Relaxed structures: P6/mmm YCu5(10-10) on Cmc21 MoP2(010)

4 cells of YCu5(10-10) on 5 of MoP2(010), with [1-210] along [001]; the film is strained by −0.1% and −1.6% in the plane and +1.1% along its normal. The learned potential PET-MAD placed the film on the substrate, for up to three pairs of terminations. DFT then relaxed up to 6 Å on each side of the interface, with the rest of the substrate held and the rest of the film rigid, and the same atoms of each slab alone.

The interface (60 Cu, 30 Mo, 60 P and 12 Y atoms), relaxed in r2SCAN+rVV10:
162
Lattice="0 4.9901 0 -15.7784 0 0 0 0 43.2" pbc="T T F"
P -14.207 3.589 7.264
P -11.051 3.589 7.264
P -7.896 3.589 7.264
P -4.74 3.589 7.264
P -1.584 3.589 7.264
Mo -12.625 4.972 8.616
Mo -9.47 4.972 8.616
Mo -6.314 4.972 8.616
Mo -3.158 4.972 8.616
Mo -0.003 4.972 8.616
P -14.204 1.905 8.665
P -11.048 1.905 8.665
P -7.892 1.905 8.665
P -4.737 1.905 8.665
P -1.581 1.905 8.665
P -14.204 4.399 10.349
P -11.048 4.399 10.349
P -7.893 4.399 10.349
P -4.737 4.399 10.349
P -1.581 4.399 10.349
Mo -12.627 2.489 10.58
Mo -9.472 2.489 10.58
Mo -6.316 2.489 10.58
Mo -3.16 2.489 10.58
Mo -0.005 2.489 10.58
P -14.207 1.008 11.785
P -11.051 1.008 11.785
P -7.896 1.008 11.785
P -4.74 1.008 11.785
P -1.584 1.008 11.785
P -12.623 3.476 12.877
P -9.467 3.476 12.877
P -6.311 3.476 12.877
P -3.156 3.476 12.877
P 0 3.476 12.877
Mo -14.2 0 14.076
Mo -11.045 0 14.076
Mo -7.889 0 14.076
Mo -4.734 0 14.076
Mo -1.578 0 14.076
P -12.623 1.903 14.346
P -9.467 1.903 14.346
P -6.311 1.903 14.346
P -3.156 1.903 14.346
P 0 1.903 14.346
P -12.623 4.398 15.895
P -9.467 4.398 15.895
P -6.311 4.398 15.895
P -3.156 4.398 15.895
P 0 4.398 15.895
Mo -14.2 2.495 16.165
Mo -11.045 2.495 16.165
Mo -7.889 2.495 16.165
Mo -4.734 2.495 16.165
Mo -1.578 2.495 16.165
P -12.623 0.981 17.363
P -9.467 0.981 17.363
P -6.311 0.981 17.363
P -3.156 0.981 17.363
P 0 0.981 17.363
P -14.202 3.532 18.405
P -11.018 3.519 18.436
P -1.608 3.518 18.436
P -7.874 3.498 18.503
P -4.752 3.498 18.504
Mo -12.615 0.022 19.638
Mo -0.012 0.022 19.638
Mo -9.456 0.003 19.721
Mo -3.17 0.003 19.721
P -14.203 1.878 19.746
Mo -6.313 0.001 19.779
P -11.008 1.9 19.835
P -1.618 1.901 19.837
P -7.885 1.92 19.979
P -4.742 1.92 19.98
Mo -15.753 2.57 21.474
Mo -12.652 2.57 21.471
P -14.203 4.443 21.508
P -11.071 4.412 21.541
P -1.556 4.412 21.542
P -7.914 4.396 21.644
P -4.713 4.396 21.644
Mo -9.545 2.521 21.724
Mo -3.082 2.521 21.725
Mo -6.314 2.522 21.808
P -14.201 1.229 22.751
P -11.34 1.151 22.841
P -1.288 1.151 22.843
P -8.038 1.134 23.058
P -4.592 1.134 23.058
Y -12.056 3.767 24.348
Y -0.583 3.766 24.351
Cu -10 1.433 24.505
Cu -6.316 1.407 24.489
Cu -2.635 1.432 24.504
Y -8.176 3.779 24.533
Y -4.46 3.779 24.534
Cu -14.207 1.163 24.851
Cu -12.155 1.304 26.079
Cu -8.231 1.288 26.109
Cu -4.404 1.289 26.109
Cu -0.481 1.302 26.079
Cu -6.317 0.049 26.731
Cu -2.428 0.05 26.666
Cu -10.208 0.051 26.666
Cu -14.208 2.576 26.736
Cu -10.203 2.573 26.702
Cu -6.318 2.564 26.748
Cu -2.432 2.572 26.703
Cu -14.207 0.054 26.863
Cu -12.205 3.798 27.369
Cu -0.431 3.798 27.37
Cu -8.27 3.81 27.472
Cu -4.365 3.809 27.472
Y -12.241 1.295 28.898
Y -8.311 1.295 28.925
Y -4.329 1.295 28.926
Y -0.399 1.295 28.898
Cu -14.207 3.764 28.933
Cu -10.271 3.791 28.895
Cu -6.318 3.786 28.926
Cu -2.366 3.79 28.895
Cu -12.235 3.783 30.368
Cu -8.29 3.783 30.368
Cu -4.346 3.783 30.368
Cu -0.401 3.783 30.368
Cu -14.207 0.041 31.096
Cu -10.262 0.041 31.096
Cu -6.318 0.041 31.096
Cu -2.373 0.041 31.096
Cu -14.207 2.536 31.096
Cu -10.262 2.536 31.096
Cu -6.318 2.536 31.096
Cu -2.373 2.536 31.096
Cu -12.235 1.289 31.786
Cu -8.29 1.289 31.786
Cu -4.345 1.289 31.786
Cu -0.401 1.289 31.786
Cu -14.209 1.29 33.241
Cu -10.264 1.29 33.241
Cu -6.319 1.29 33.241
Cu -2.375 1.29 33.241
Y -12.24 3.785 33.279
Y -8.296 3.785 33.279
Y -4.351 3.785 33.279
Y -0.407 3.785 33.279
Cu -12.239 1.289 34.822
Cu -8.294 1.289 34.822
Cu -4.35 1.289 34.822
Cu -0.405 1.289 34.822
Cu -14.211 2.581 35.314
Cu -10.266 2.581 35.314
Cu -6.322 2.581 35.314
Cu -2.377 2.581 35.314
Cu -14.21 4.986 35.314
Cu -10.266 4.986 35.314
Cu -6.321 4.986 35.314
Cu -2.377 4.986 35.314
Cu -12.24 3.783 36.026
Cu -8.295 3.783 36.026
Cu -4.35 3.783 36.026
Cu -0.406 3.783 36.026

The strained slab of P6/mmm YCu5(10-10) alone (60 Cu and 12 Y atoms), relaxed in r2SCAN+rVV10:
72
Lattice="0 4.9901 0 -15.7784 0 0 0 0 25.6" pbc="T T F"
Cu -14.207 1.313 7.07
Cu -10.263 1.32 7.07
Cu -6.318 1.315 7.069
Cu -2.373 1.318 7.07
Y -12.238 3.811 7.076
Y -8.293 3.809 7.076
Y -4.347 3.81 7.076
Y -0.403 3.811 7.076
Cu -12.234 1.317 8.493
Cu -8.29 1.314 8.492
Cu -4.346 1.315 8.492
Cu -0.401 1.316 8.493
Cu -14.207 0.055 9.191
Cu -10.263 0.052 9.186
Cu -6.317 0.052 9.188
Cu -2.373 0.052 9.187
Cu -14.207 2.582 9.185
Cu -10.261 2.579 9.189
Cu -6.318 2.579 9.188
Cu -2.374 2.58 9.189
Cu -12.234 3.811 9.921
Cu -8.29 3.813 9.921
Cu -4.345 3.812 9.921
Cu -0.401 3.812 9.921
Y -12.235 1.317 11.372
Y -8.29 1.317 11.372
Y -4.346 1.317 11.372
Y -0.402 1.317 11.373
Cu -14.206 3.811 11.386
Cu -10.262 3.812 11.386
Cu -6.317 3.811 11.386
Cu -2.373 3.812 11.386
Cu -12.234 3.812 12.832
Cu -8.289 3.812 12.832
Cu -4.344 3.812 12.832
Cu -0.4 3.812 12.832
Cu -14.206 0.069 13.56
Cu -10.261 0.069 13.56
Cu -6.317 0.069 13.56
Cu -2.372 0.069 13.56
Cu -14.206 2.564 13.56
Cu -10.261 2.564 13.56
Cu -6.317 2.564 13.56
Cu -2.372 2.564 13.56
Cu -12.233 1.318 14.25
Cu -8.289 1.318 14.25
Cu -4.344 1.318 14.25
Cu -0.4 1.318 14.25
Cu -14.207 1.319 15.705
Cu -10.263 1.319 15.705
Cu -6.318 1.319 15.705
Cu -2.374 1.319 15.705
Y -12.239 3.814 15.743
Y -8.295 3.814 15.743
Y -4.35 3.814 15.743
Y -0.406 3.814 15.743
Cu -12.238 1.318 17.286
Cu -8.293 1.318 17.286
Cu -4.348 1.318 17.286
Cu -0.404 1.318 17.286
Cu -14.209 0.025 17.777
Cu -10.265 0.025 17.777
Cu -6.32 0.025 17.777
Cu -2.376 0.025 17.777
Cu -14.21 2.61 17.778
Cu -10.265 2.61 17.778
Cu -6.321 2.61 17.778
Cu -2.376 2.61 17.778
Cu -12.239 3.811 18.489
Cu -8.294 3.811 18.489
Cu -4.349 3.811 18.489
Cu -0.405 3.811 18.489

The interface (60 Cu, 30 Mo, 60 P and 12 Y atoms), relaxed in r2SCAN+rVV10:
162
Lattice="0 4.9901 0 -15.7784 0 0 0 0 43.2" pbc="T T F"
P -14.207 3.589 7.554
P -11.051 3.589 7.554
P -7.896 3.589 7.554
P -4.74 3.589 7.554
P -1.584 3.589 7.554
Mo -12.625 4.972 8.906
Mo -9.47 4.972 8.906
Mo -6.314 4.972 8.906
Mo -3.158 4.972 8.906
Mo -0.003 4.972 8.906
P -14.204 1.905 8.956
P -11.048 1.905 8.956
P -7.892 1.905 8.956
P -4.737 1.905 8.956
P -1.581 1.905 8.956
P -14.204 4.399 10.639
P -11.048 4.399 10.639
P -7.893 4.399 10.639
P -4.737 4.399 10.639
P -1.581 4.399 10.639
Mo -12.627 2.489 10.87
Mo -9.472 2.489 10.87
Mo -6.316 2.489 10.87
Mo -3.16 2.489 10.87
Mo -0.005 2.489 10.87
P -14.207 1.008 12.075
P -11.051 1.008 12.075
P -7.896 1.008 12.075
P -4.74 1.008 12.075
P -1.584 1.008 12.075
P -12.623 3.476 13.168
P -9.467 3.476 13.168
P -6.311 3.476 13.168
P -3.156 3.476 13.168
P 0 3.476 13.168
Mo -14.2 0 14.366
Mo -11.045 0 14.366
Mo -7.889 0 14.366
Mo -4.734 0 14.366
Mo -1.578 0 14.366
P -12.623 1.903 14.636
P -9.467 1.903 14.636
P -6.311 1.903 14.636
P -3.156 1.903 14.636
P 0 1.903 14.636
P -12.623 4.398 16.185
P -9.467 4.398 16.185
P -6.311 4.398 16.185
P -3.156 4.398 16.185
P 0 4.398 16.185
Mo -14.2 2.495 16.455
Mo -11.045 2.495 16.455
Mo -7.889 2.495 16.455
Mo -4.734 2.495 16.455
Mo -1.578 2.495 16.455
P -12.623 0.981 17.654
P -9.467 0.981 17.654
P -6.311 0.981 17.654
P -3.156 0.981 17.654
P 0 0.981 17.654
P -4.741 3.489 18.734
P -1.574 3.489 18.733
P -14.187 3.498 18.752
P -11.045 3.511 18.763
P -7.905 3.499 18.754
Mo -12.624 0.016 19.997
Mo -9.468 0.018 19.999
Mo -6.312 4.979 19.966
Mo -3.157 4.974 19.951
Mo -0.001 4.978 19.963
P -14.201 1.909 20.199
P -11.046 1.936 20.229
P -7.89 1.91 20.203
P -4.737 1.888 20.165
P -1.578 1.887 20.162
P -14.244 4.396 21.831
P -11.049 4.447 21.833
P -7.848 4.399 21.832
P -4.728 4.361 21.782
P -1.584 4.358 21.777
Mo -3.156 2.47 21.931
Mo -12.638 2.527 21.994
Mo -9.456 2.53 21.996
Mo -6.29 2.473 21.958
Mo -0.023 2.473 21.952
P -4.679 1.037 23.172
P -1.627 1.034 23.161
P -14.234 1.109 23.262
P -7.866 1.115 23.27
P -11.048 1.262 23.392
Cu -11.079 3.875 24.045
Cu -14.959 3.809 24.142
Cu -7.21 3.801 24.131
Cu -3.199 3.911 24.208
Cu -12.947 2.528 24.879
Cu -9.213 2.52 24.878
Cu -5.195 2.603 24.866
Cu -1.203 2.605 24.862
Cu -13.054 4.917 25.099
Cu -9.11 4.912 25.097
Cu -5.195 4.978 25.134
Cu -1.198 4.98 25.136
Cu -14.978 1.33 25.532
Cu -7.188 1.321 25.541
Cu -3.2 1.359 25.553
Cu -11.081 1.176 25.679
Cu -13.066 1.322 27.119
Cu -9.102 1.319 27.121
Cu -5.189 1.364 27.1
Cu -1.202 1.366 27.098
Y -11.086 3.72 27.083
Y -15.051 3.793 27.083
Y -7.118 3.79 27.081
Y -3.193 3.81 27.109
Cu -11.085 1.276 28.548
Cu -3.195 1.319 28.545
Cu -15.03 1.314 28.559
Cu -7.14 1.312 28.56
Cu -13.057 0.077 29.277
Cu -9.112 0.077 29.277
Cu -5.168 0.077 29.277
Cu -1.223 0.077 29.277
Cu -13.057 2.572 29.277
Cu -9.112 2.572 29.277
Cu -5.168 2.572 29.277
Cu -1.223 2.572 29.277
Cu -15.029 3.819 30.005
Cu -11.085 3.819 30.005
Cu -7.14 3.819 30.005
Cu -3.196 3.819 30.005
Y -15.028 1.327 31.433
Y -11.084 1.327 31.433
Y -7.139 1.327 31.433
Y -3.195 1.327 31.433
Cu -13.058 3.818 31.432
Cu -9.114 3.818 31.432
Cu -5.169 3.818 31.432
Cu -1.225 3.818 31.432
Cu -15.031 3.82 32.876
Cu -11.086 3.82 32.876
Cu -7.142 3.82 32.876
Cu -3.197 3.82 32.876
Cu -13.058 0.068 33.605
Cu -9.114 0.068 33.605
Cu -5.169 0.068 33.605
Cu -1.224 0.068 33.605
Cu -13.059 2.577 33.604
Cu -9.114 2.577 33.604
Cu -5.17 2.577 33.604
Cu -1.225 2.577 33.604
Cu -15.033 1.324 34.306
Cu -11.089 1.324 34.306
Cu -7.144 1.324 34.306
Cu -3.2 1.324 34.306
Cu -13.062 1.323 35.716
Cu -9.117 1.323 35.716
Cu -5.172 1.323 35.716
Cu -1.228 1.323 35.716
Y -15.031 3.818 35.696
Y -11.086 3.818 35.696
Y -7.142 3.818 35.696
Y -3.197 3.818 35.696

The strained slab of P6/mmm YCu5(10-10) alone (60 Cu and 12 Y atoms), relaxed in r2SCAN+rVV10:
72
Lattice="0 4.9901 0 -15.7784 0 0 0 0 25.6" pbc="T T F"
Cu -15.032 3.796 7.125
Cu -11.088 3.796 7.125
Cu -7.143 3.796 7.125
Cu -3.199 3.796 7.125
Cu -13.06 0.017 7.804
Cu -9.116 0.017 7.804
Cu -5.171 0.017 7.804
Cu -1.226 0.017 7.804
Cu -13.06 2.586 7.804
Cu -9.116 2.586 7.804
Cu -5.171 2.586 7.804
Cu -1.226 2.586 7.804
Cu -15.032 1.302 8.288
Cu -11.088 1.302 8.288
Cu -7.143 1.302 8.288
Cu -3.199 1.302 8.288
Y -15.032 3.797 9.844
Y -11.087 3.797 9.844
Y -7.143 3.797 9.844
Y -3.198 3.797 9.844
Cu -13.059 1.302 9.875
Cu -9.115 1.302 9.875
Cu -5.17 1.302 9.875
Cu -1.226 1.302 9.875
Cu -15.031 1.302 11.334
Cu -11.087 1.302 11.334
Cu -7.142 1.302 11.334
Cu -3.197 1.302 11.334
Cu -13.059 0.054 12.047
Cu -9.114 0.054 12.047
Cu -5.17 0.054 12.047
Cu -1.225 0.054 12.047
Cu -13.059 2.549 12.047
Cu -9.114 2.549 12.047
Cu -5.17 2.549 12.047
Cu -1.225 2.549 12.047
Cu -15.031 3.797 12.774
Cu -11.086 3.797 12.774
Cu -7.142 3.797 12.774
Cu -3.197 3.797 12.774
Y -15.03 1.304 14.203
Y -11.086 1.304 14.203
Y -7.141 1.304 14.203
Y -3.196 1.304 14.203
Cu -13.06 3.796 14.202
Cu -9.116 3.796 14.202
Cu -5.171 3.796 14.202
Cu -1.226 3.796 14.202
Cu -15.033 3.797 15.646
Cu -11.088 3.797 15.646
Cu -7.144 3.797 15.646
Cu -3.199 3.797 15.646
Cu -13.06 0.045 16.375
Cu -9.115 0.045 16.375
Cu -5.171 0.045 16.375
Cu -1.226 0.045 16.375
Cu -13.061 2.554 16.374
Cu -9.116 2.554 16.374
Cu -5.172 2.554 16.374
Cu -1.227 2.554 16.374
Cu -15.035 1.301 17.076
Cu -11.091 1.301 17.076
Cu -7.146 1.301 17.076
Cu -3.201 1.301 17.076
Cu -13.063 1.3 18.486
Cu -9.119 1.3 18.486
Cu -5.174 1.3 18.486
Cu -1.23 1.3 18.486
Y -15.033 3.795 18.466
Y -11.088 3.795 18.466
Y -7.144 3.795 18.466
Y -3.199 3.795 18.466
